Relaxed structures: Sr2AlO3H

One point defect at a time was put into Sr2AlO3H: H vacancy; Al vacancy; Sr vacancy (next to 4 H and 5 O). The perfect cell has 35 atoms. Its lattice was held, and the atoms relaxed.

Sr2AlO3H (I4mm), relaxed in PBEsol:
{"group": "I4mm", "cell": {"a": 3.749, "c": 12.668}, "sites": [["Al", "2a", 0, 0, 0.3771], ["H", "2a", 0, 0, 0.1961], ["O", "2a", 0, 0, 0.5243], ["O", "4b", 0, 0.5, 0.3565], ["Sr", "2a", 0, 0, 0.7248], ["Sr", "2a", 0, 0, 0.9995]]}

Sr2AlO3H (I4mm), relaxed in r2SCAN+D3(BJ)-ATM:
{"group": "I4mm", "cell": {"a": 3.745, "c": 12.778}, "sites": [["Al", "2a", 0, 0, 0.3784], ["H", "2a", 0, 0, 0.194], ["O", "2a", 0, 0, 0.5235], ["O", "4b", 0, 0.5, 0.357], ["Sr", "2a", 0, 0, 0], ["Sr", "2a", 0, 0, 0.725]]}

A neutral H vacancy in Sr2AlO3H (I4mm), 35-atom cell, spin-polarized, relaxed in r2SCAN:
{"group": "I4", "cell": {"a": 8.395, "c": 12.84}, "sites": [["Al", "2a", 0, 0, 0.6202], ["Al", "8c", 0.1002, 0.3002, 0.1214], ["H", "8c", 0.0994, 0.2991, 0.3062], ["O", "2a", 0, 0, 0.4765], ["O", "4b", 0, 0.5, 0.1431], ["O", "8c", 0.0998, 0.8004, 0.6436], ["O", "8c", 0.1, 0.8001, 0.1425], ["O", "8c", 0.1006, 0.3013, 0.9772], ["Sr", "2a", 0, 0, 0.0002], ["Sr", "2a", 0, 0, 0.2744], ["Sr", "8c", 0.1003, 0.3003, 0.5002], ["Sr", "8c", 0.1009, 0.3018, 0.7748]]}

A neutral H vacancy in Sr2AlO3H (I4mm), 35-atom cell, spin-polarized, relaxed in PBEsol:
{"group": "I4", "cell": {"a": 8.384, "c": 12.668}, "sites": [["Al", "2a", 0, 0, 0.6208], ["Al", "8c", 0.1004, 0.3003, 0.1231], ["H", "8c", 0.0995, 0.2992, 0.3035], ["O", "2a", 0, 0, 0.4748], ["O", "4b", 0, 0.5, 0.1437], ["O", "8c", 0.0996, 0.8006, 0.6442], ["O", "8c", 0.1, 0.8001, 0.143], ["O", "8c", 0.1007, 0.3016, 0.9761], ["Sr", "2a", 0, 0, 0.0009], ["Sr", "2a", 0, 0, 0.2749], ["Sr", "8c", 0.1006, 0.3006, 0.5004], ["Sr", "8c", 0.101, 0.3022, 0.7755]]}

A neutral H vacancy in Sr2AlO3H (I4mm), 35-atom cell, spin-polarized, relaxed in r2SCAN+D3(BJ)-ATM:
{"group": "I4", "cell": {"a": 8.375, "c": 12.778}, "sites": [["Al", "2a", 0, 0, 0.6205], ["Al", "8c", 0.1002, 0.3002, 0.1218], ["H", "8c", 0.0994, 0.2992, 0.3057], ["O", "2a", 0, 0, 0.4761], ["O", "4b", 0, 0.5, 0.1432], ["O", "8c", 0.0997, 0.8004, 0.6437], ["O", "8c", 0.1, 0.8001, 0.1426], ["O", "8c", 0.1006, 0.3013, 0.9769], ["Sr", "2a", 0, 0, 0.2748], ["Sr", "2a", 0, 0, 0.9999], ["Sr", "8c", 0.1004, 0.3003, 0.5], ["Sr", "8c", 0.1009, 0.3019, 0.7753]]}

A neutral Al vacancy in Sr2AlO3H (I4mm), 35-atom cell, spin-polarized, relaxed in r2SCAN:
{"group": "I4", "cell": {"a": 8.395, "c": 12.84}, "sites": [["Al", "8c", 0.0909, 0.293, 0.1163], ["H", "2a", 0, 0, 0.8138], ["H", "8c", 0.0903, 0.2919, 0.313], ["O", "2a", 0, 0, 0.4587], ["O", "4b", 0, 0.5, 0.1431], ["O", "8c", 0.0941, 0.2973, 0.9741], ["O", "8c", 0.0966, 0.7679, 0.6464], ["O", "8c", 0.1013, 0.8007, 0.1404], ["Sr", "2a", 0, 0, 0.269], ["Sr", "2a", 0, 0, 0.9941], ["Sr", "8c", 0.0968, 0.2861, 0.5034], ["Sr", "8c", 0.1045, 0.2899, 0.7766]]}

A neutral Al vacancy in Sr2AlO3H (I4mm), 35-atom cell, spin-polarized, relaxed in PBEsol:
{"group": "I4", "cell": {"a": 8.384, "c": 12.668}, "sites": [["Al", "8c", 0.0906, 0.2951, 0.1183], ["H", "2a", 0, 0, 0.8133], ["H", "8c", 0.0912, 0.2951, 0.3081], ["O", "2a", 0, 0, 0.4557], ["O", "4b", 0, 0.5, 0.1436], ["O", "8c", 0.0965, 0.7714, 0.6483], ["O", "8c", 0.0969, 0.2976, 0.9735], ["O", "8c", 0.1024, 0.8002, 0.1411], ["Sr", "2a", 0, 0, 0.27], ["Sr", "2a", 0, 0, 0.9959], ["Sr", "8c", 0.0948, 0.2798, 0.5035], ["Sr", "8c", 0.1043, 0.2902, 0.7773]]}

A neutral Al vacancy in Sr2AlO3H (I4mm), 35-atom cell, spin-polarized, relaxed in r2SCAN+D3(BJ)-ATM:
{"group": "I4", "cell": {"a": 8.375, "c": 12.778}, "sites": [["Al", "8c", 0.0909, 0.2933, 0.1169], ["H", "2a", 0, 0, 0.8136], ["H", "8c", 0.0905, 0.2921, 0.3122], ["O", "2a", 0, 0, 0.4589], ["O", "4b", 0, 0.5, 0.1434], ["O", "8c", 0.094, 0.2976, 0.974], ["O", "8c", 0.0963, 0.7688, 0.6463], ["O", "8c", 0.1015, 0.8007, 0.1406], ["Sr", "2a", 0, 0, 0.2694], ["Sr", "2a", 0, 0, 0.9942], ["Sr", "8c", 0.0969, 0.2861, 0.5031], ["Sr", "8c", 0.1044, 0.2897, 0.7769]]}

A neutral Sr vacancy (next to 4 H and 5 O) in Sr2AlO3H (I4mm), 35-atom cell, spin-polarized, relaxed in r2SCAN:
{"group": "I4", "cell": {"a": 8.395, "c": 12.84}, "sites": [["Al", "2a", 0, 0, 0.8306], ["Al", "8c", 0.1002, 0.2983, 0.3225], ["H", "2a", 0, 0, 0.0028], ["H", "8c", 0.1038, 0.3212, 0.5028], ["O", "2a", 0, 0, 0.6895], ["O", "4b", 0, 0.5, 0.3397], ["O", "8c", 0.1002, 0.7983, 0.8469], ["O", "8c", 0.1003, 0.796, 0.3382], ["O", "8c", 0.1054, 0.3011, 0.1773], ["Sr", "2a", 0, 0, 0.2016], ["Sr", "8c", 0.0956, 0.2935, 0.6956], ["Sr", "8c", 0.1099, 0.3051, 0.9783]]}

A neutral Sr vacancy (next to 4 H and 5 O) in Sr2AlO3H (I4mm), 35-atom cell, spin-polarized, relaxed in PBEsol (doubtful):
{"group": "I4", "cell": {"a": 8.384, "c": 12.668}, "sites": [["Al", "2a", 0, 0, 0.8328], ["Al", "8c", 0.0989, 0.2977, 0.3247], ["H", "2a", 0, 0, 0.0014], ["H", "8c", 0.1031, 0.3195, 0.4985], ["O", "2a", 0, 0, 0.6887], ["O", "4b", 0, 0.5, 0.3409], ["O", "8c", 0.0989, 0.7982, 0.8478], ["O", "8c", 0.1019, 0.7957, 0.3384], ["O", "8c", 0.1052, 0.3023, 0.1762], ["Sr", "2a", 0, 0, 0.2036], ["Sr", "8c", 0.0962, 0.2938, 0.6968], ["Sr", "8c", 0.1094, 0.305, 0.9781]]}

A neutral Sr vacancy (next to 4 H and 5 O) in Sr2AlO3H (I4mm), 35-atom cell, spin-polarized, relaxed in r2SCAN+D3(BJ)-ATM:
{"group": "I4", "cell": {"a": 8.375, "c": 12.778}, "sites": [["Al", "2a", 0, 0, 0.8306], ["Al", "8c", 0.1001, 0.2983, 0.3232], ["H", "2a", 0, 0, 0.0028], ["H", "8c", 0.1039, 0.3212, 0.502], ["O", "2a", 0, 0, 0.6885], ["O", "4b", 0, 0.5, 0.3399], ["O", "8c", 0.1001, 0.7984, 0.8468], ["O", "8c", 0.1003, 0.7962, 0.3387], ["O", "8c", 0.105, 0.3009, 0.1771], ["Sr", "2a", 0, 0, 0.2016], ["Sr", "8c", 0.0957, 0.2936, 0.6954], ["Sr", "8c", 0.1096, 0.3049, 0.9787]]}
